Relaxed crystal structures

Si2Se (Pmmn), relaxed in HSE06+D3:
{"group": "Pmmn", "origin": 2, "cell": {"a": 5.464, "b": 3.845, "c": 5.923}, "sites": [["Si", "4f", 0.5369, 0.25, 0.1096], ["Se", "2a", 0.25, 0.25, 0.3934]]}

Si2Te (Cmcm), relaxed in HSE06+D3:
{"group": "Cmcm", "cell": {"a": 3.922, "b": 19.818, "c": 3.795}, "sites": [["Si", "4c", 0, 0.0343, 0.25], ["Si", "4c", 0, 0.5996, 0.25], ["Te", "4c", 0, 0.318, 0.25]]}

Ge5Te6 (R-3m), relaxed in HSE06+D3:
{"group": "R-3m", "cell": {"a": 4.007, "c": 60.175}, "sites": [["Ge", "3a", 0, 0, 0], ["Ge", "6c", 0, 0, 0.2748], ["Ge", "6c", 0, 0, 0.4519], ["Te", "6c", 0, 0, 0.0844], ["Te", "6c", 0, 0, 0.1903], ["Te", "6c", 0, 0, 0.3612]]}

Ge5Te6 (Pm), relaxed in HSE06+D3:
{"group": "Pm", "cell": {"a": 7.056, "b": 4.048, "c": 11.141, "beta": 90.01}, "sites": [["Ge", "1a", 0, 0, 0], ["Ge", "1a", 0.0319, 0, 0.2168], ["Ge", "1a", 0.3518, 0, 0.7021], ["Ge", "1b", 0.5194, 0.5, 0.1239], ["Ge", "1b", 0.8499, 0.5, 0.7173], ["Te", "1a", 0.0167, 0, 0.5796], ["Te", "1a", 0.3722, 0, 0.2931], ["Te", "1a", 0.6618, 0, 0.9268], ["Te", "1b", 0.2077, 0.5, 0.9246], ["Te", "1b", 0.5235, 0.5, 0.5772], ["Te", "1b", 0.8386, 0.5, 0.3072]]}

Si2Se (P21212), relaxed in HSE06+D3:
{"group": "P2_12_12", "cell": {"a": 5.417, "b": 3.833, "c": 5.945}, "sites": [["Si", "4c", 0.2878, 0.0467, 0.1102], ["Se", "2a", 0, 0, 0.392]]}
